Relaxed structures: Pm-3m NdZn(100) on P-6m2 WC(10-10)

5 cells of NdZn(100) on 8 of WC(10-10), with [02-1] along [1-213]; the film is strained by +0.6% and −1.9% in the plane and +1.0% along its normal. The learned potential PET-MAD placed the film on the substrate, for up to three pairs of terminations. DFT then relaxed up to 6 Å on each side of the interface, with the rest of the substrate held and the rest of the film rigid, and the same atoms of each slab alone.

The interface (40 C, 20 Nd, 40 W and 20 Zn atoms), relaxed in r2SCAN+rVV10:
120
Lattice="5.6658 5.8098 0 -5.6658 5.8098 0 0 0 40.32" pbc="T T F"
W -0.002 2.905 7.022
W 2.83 2.905 7.022
W -2.835 5.809 7.022
W -0.002 5.809 7.022
W 2.83 5.809 7.022
W 5.663 5.809 7.022
W -0.002 8.714 7.022
W 2.83 8.714 7.022
C 1.413 1.452 7.749
C -1.42 4.357 7.749
C 1.413 4.357 7.749
C 4.246 4.357 7.749
C -1.42 7.262 7.749
C 1.413 7.262 7.749
C 4.246 7.262 7.749
C 1.413 10.167 7.749
W -0.001 1.452 9.453
W -2.834 4.357 9.453
W -0.002 4.357 9.453
W 2.831 4.357 9.453
W -2.834 7.262 9.453
W -0.001 7.262 9.453
W 2.831 7.262 9.453
W -0.001 10.167 9.453
C -1.421 2.905 10.309
C 1.411 2.905 10.309
C -4.254 5.81 10.309
C -1.421 5.81 10.309
C 1.411 5.81 10.309
C 4.244 5.81 10.309
C -1.422 8.715 10.309
C 1.411 8.715 10.309
W 0 0 11.984
W -2.833 2.905 11.984
W 0 2.905 11.984
W 2.833 2.905 11.984
W -2.833 5.81 11.984
W 0 5.81 11.984
W 2.833 5.81 11.984
W 0 8.715 11.984
C -1.416 1.453 12.822
C 1.416 1.452 12.822
C -4.249 4.357 12.822
C -1.416 4.357 12.822
C 1.416 4.357 12.822
C 4.249 4.357 12.822
C -1.416 7.262 12.822
C 1.416 7.262 12.822
W 0.001 1.454 14.509
W -2.835 4.356 14.509
W -0.002 4.354 14.5
W 2.836 4.356 14.497
W -2.833 7.258 14.504
W -0.003 7.263 14.497
W 2.835 7.265 14.5
W 0.001 10.17 14.504
C 1.419 2.909 15.338
C -4.249 5.81 15.348
C -1.426 5.807 15.343
C 1.416 5.809 15.317
C 4.258 5.812 15.343
C -1.416 8.714 15.339
C 1.413 8.71 15.339
C -1.417 2.904 15.362
W 0.018 2.904 17.032
W 2.841 2.928 17.016
W 0.004 5.792 16.983
W 2.824 5.826 16.985
W 5.659 5.815 17.049
W -0.009 8.693 17.02
W 2.816 8.712 17.034
W -2.827 5.804 17.051
C 1.429 1.468 17.71
C 1.403 10.151 17.703
C -1.38 4.362 17.84
C 1.46 4.355 17.799
C -1.457 7.251 17.808
C 1.374 7.264 17.788
C 4.211 7.25 17.846
C -1.381 10.179 17.789
Nd 3.22 5.276 19.894
Nd -0.289 6.356 19.885
Nd -1.356 2.9 20.005
Nd -3.66 7.604 20.024
Nd 0.956 9.87 20.038
Zn -0.238 0.591 21.896
Zn 0.865 4.098 21.938
Zn -2.469 5.256 21.898
Zn 2.065 7.542 21.927
Zn -1.351 8.711 21.893
Nd -1.365 2.917 23.705
Nd 3.183 5.233 23.666
Nd -0.236 6.406 23.679
Nd -3.634 7.558 23.677
Nd 0.914 9.894 23.673
Zn -0.228 0.593 25.472
Zn 0.905 4.079 25.472
Zn -2.494 5.24 25.472
Zn 2.038 7.564 25.472
Zn -1.361 8.726 25.472
Nd -1.361 2.917 27.316
Nd 3.172 5.241 27.316
Nd -0.228 6.402 27.316
Nd -3.627 7.564 27.316
Nd 0.905 9.888 27.316
Zn -0.225 0.592 29.248
Zn 0.909 4.078 29.248
Zn -2.491 5.24 29.248
Zn 2.042 7.564 29.248
Zn -1.358 8.726 29.248
Nd -1.358 2.908 31.166
Nd 3.174 5.232 31.166
Nd -0.225 6.394 31.166
Nd -3.625 7.556 31.166
Nd 0.908 9.88 31.166
Zn -0.221 0.586 32.932
Zn 0.912 4.071 32.932
Zn -2.487 5.233 32.932
Zn 2.045 7.557 32.932
Zn -1.354 8.719 32.932

The strained slab of Pm-3m NdZn(100) alone (20 Nd and 20 Zn atoms), relaxed in r2SCAN+rVV10:
40
Lattice="5.6658 5.8098 0 -5.6658 5.8098 0 0 0 26.88" pbc="T T F"
Nd -1.372 2.912 7.209
Nd 3.161 5.236 7.209
Nd -0.239 6.398 7.209
Nd -3.638 7.56 7.209
Nd 0.895 9.884 7.209
Zn -0.239 0.588 8.866
Zn 0.894 4.074 8.866
Zn -2.505 5.236 8.866
Zn 2.027 7.559 8.866
Zn -1.372 8.722 8.866
Nd -1.373 2.912 10.733
Nd 3.16 5.236 10.733
Nd -0.24 6.398 10.733
Nd -3.639 7.559 10.733
Nd 0.894 9.883 10.733
Zn -0.239 0.589 12.531
Zn 0.894 4.074 12.531
Zn -2.506 5.237 12.531
Zn 2.027 7.56 12.531
Zn -1.373 8.722 12.531
Nd -1.373 2.913 14.375
Nd 3.16 5.237 14.375
Nd -0.239 6.398 14.375
Nd -3.639 7.56 14.375
Nd 0.894 9.884 14.375
Zn -0.236 0.588 16.307
Zn 0.897 4.074 16.307
Zn -2.502 5.236 16.307
Zn 2.03 7.56 16.307
Zn -1.369 8.722 16.307
Nd -1.37 2.904 18.224
Nd 3.163 5.228 18.224
Nd -0.237 6.39 18.224
Nd -3.636 7.552 18.224
Nd 0.897 9.876 18.224
Zn -0.233 0.582 19.991
Zn 0.901 4.067 19.991
Zn -2.499 5.229 19.991
Zn 2.034 7.553 19.991
Zn -1.366 8.715 19.991

The interface (40 C, 20 Nd, 40 W and 20 Zn atoms), relaxed in r2SCAN+rVV10:
120
Lattice="5.6658 5.8098 0 -5.6658 5.8098 0 0 0 38.4" pbc="T T F"
W -0.002 2.905 6.65
W 2.83 2.905 6.65
W -2.835 5.809 6.65
W -0.002 5.809 6.65
W 2.83 5.809 6.65
W 5.663 5.809 6.65
W -0.002 8.714 6.65
W 2.83 8.714 6.65
C 1.413 1.452 7.376
C -1.42 4.357 7.376
C 1.413 4.357 7.376
C 4.246 4.357 7.376
C -1.42 7.262 7.376
C 1.413 7.262 7.376
C 4.246 7.262 7.376
C 1.413 10.167 7.376
W -0.001 1.452 9.081
W -2.834 4.357 9.081
W -0.002 4.357 9.081
W 2.831 4.357 9.081
W -2.834 7.262 9.081
W -0.001 7.262 9.081
W 2.831 7.262 9.081
W -0.001 10.167 9.081
C -1.421 2.905 9.937
C 1.411 2.905 9.937
C -4.254 5.81 9.937
C -1.421 5.81 9.937
C 1.411 5.81 9.937
C 4.244 5.81 9.937
C -1.422 8.715 9.937
C 1.411 8.715 9.937
W 0 0 11.611
W -2.833 2.905 11.611
W 0 2.905 11.611
W 2.833 2.905 11.611
W -2.833 5.81 11.611
W 0 5.81 11.611
W 2.833 5.81 11.611
W 0 8.715 11.611
C -1.416 1.453 12.45
C 1.416 1.452 12.45
C -4.249 4.357 12.45
C -1.416 4.357 12.45
C 1.416 4.357 12.45
C 4.249 4.357 12.45
C -1.416 7.262 12.45
C 1.416 7.262 12.45
W 0.004 1.447 14.118
W 2.833 4.349 14.119
W -2.831 4.362 14.131
W -0.004 4.365 14.127
W -2.831 7.263 14.133
W -0.002 7.263 14.138
W 2.832 7.264 14.114
W 0.005 10.161 14.133
C -1.417 2.909 14.946
C 4.262 5.801 14.933
C 1.414 2.905 14.959
C -4.242 5.804 14.978
C -1.419 5.824 14.989
C 1.4 5.807 14.952
C -1.411 8.717 14.983
C 1.425 8.713 14.976
W 0.008 2.885 16.613
W 2.823 5.795 16.563
W 5.658 5.805 16.646
W 2.838 8.705 16.627
W 2.824 2.913 16.656
W -2.844 5.842 16.679
W 0.006 5.821 16.684
W 0.019 8.717 16.671
C 4.216 7.228 17.229
C 1.38 1.447 17.382
C -1.385 4.374 17.377
C 1.424 4.361 17.424
C 4.243 4.396 17.42
C 1.465 7.208 17.419
C -4.226 4.347 17.454
C -1.433 7.3 17.513
Zn -0.669 1.567 18.998
Zn 0.061 4.037 19.022
Zn -2.653 4.59 18.979
Zn -1.343 8.888 18.962
Zn 1.54 8.237 19.145
Nd 2.664 5.494 19.553
Nd -3.717 7.666 19.823
Nd 0.459 10.643 20.07
Nd -0.708 6.522 20.221
Nd -1.806 2.985 21.131
Zn 0.844 4.292 21.919
Zn 1.196 8.046 21.931
Zn -1.677 9.112 21.937
Zn -3.02 5.592 22.222
Zn -0.359 0.77 22.285
Nd 1.695 2.064 24.006
Nd -1.704 3.226 24.006
Nd 2.829 5.55 24.006
Nd -0.571 6.712 24.006
Nd 0.562 10.197 24.006
Zn -0.571 0.902 25.85
Zn 0.562 4.388 25.85
Zn -2.837 5.55 25.85
Zn 1.695 7.873 25.85
Zn -1.704 9.036 25.85
Nd 1.694 2.06 27.741
Nd -1.705 3.222 27.741
Nd 2.827 5.546 27.741
Nd -0.572 6.708 27.741
Nd 0.561 10.194 27.741
Zn -0.57 0.895 29.733
Zn 0.563 4.381 29.733
Zn -2.837 5.543 29.733
Zn 1.696 7.867 29.733
Zn -1.704 9.029 29.733
Nd 1.694 2.051 31.486
Nd -1.706 3.213 31.486
Nd 2.827 5.537 31.486
Nd -0.572 6.699 31.486
Nd 0.561 10.184 31.486

The strained slab of Pm-3m NdZn(100) alone (20 Nd and 20 Zn atoms), relaxed in r2SCAN+rVV10:
40
Lattice="5.6658 5.8098 0 -5.6658 5.8098 0 0 0 26.88" pbc="T T F"
Zn -1.639 8.99 7.02
Zn -0.731 1.184 7.161
Zn 0.324 4.197 7.168
Zn -2.572 5.188 7.163
Zn 2.037 7.989 7.173
Nd 1.809 1.954 8.788
Nd 2.825 5.429 8.805
Nd -0.458 6.748 8.814
Nd 0.557 10.227 8.797
Nd -1.649 3.186 9.099
Zn -1.652 8.996 10.724
Zn -0.484 0.805 10.764
Zn 0.678 4.363 10.77
Zn -2.816 5.569 10.765
Zn 1.693 7.816 10.772
Nd 1.75 2.024 12.601
Nd -1.65 3.186 12.601
Nd 2.883 5.51 12.601
Nd -0.517 6.672 12.601
Nd 0.616 10.158 12.601
Zn -0.517 0.862 14.445
Zn 0.616 4.348 14.445
Zn -2.783 5.51 14.445
Zn 1.75 7.834 14.445
Zn -1.65 8.996 14.445
Nd 1.748 2.02 16.336
Nd -1.651 3.182 16.336
Nd 2.881 5.506 16.336
Nd -0.518 6.668 16.336
Nd 0.615 10.154 16.336
Zn -0.516 0.855 18.328
Zn 0.617 4.341 18.328
Zn -2.783 5.503 18.328
Zn 1.75 7.827 18.328
Zn -1.649 8.989 18.328
Nd 1.748 2.011 20.082
Nd -1.651 3.173 20.082
Nd 2.881 5.497 20.082
Nd -0.518 6.659 20.082
Nd 0.615 10.145 20.082
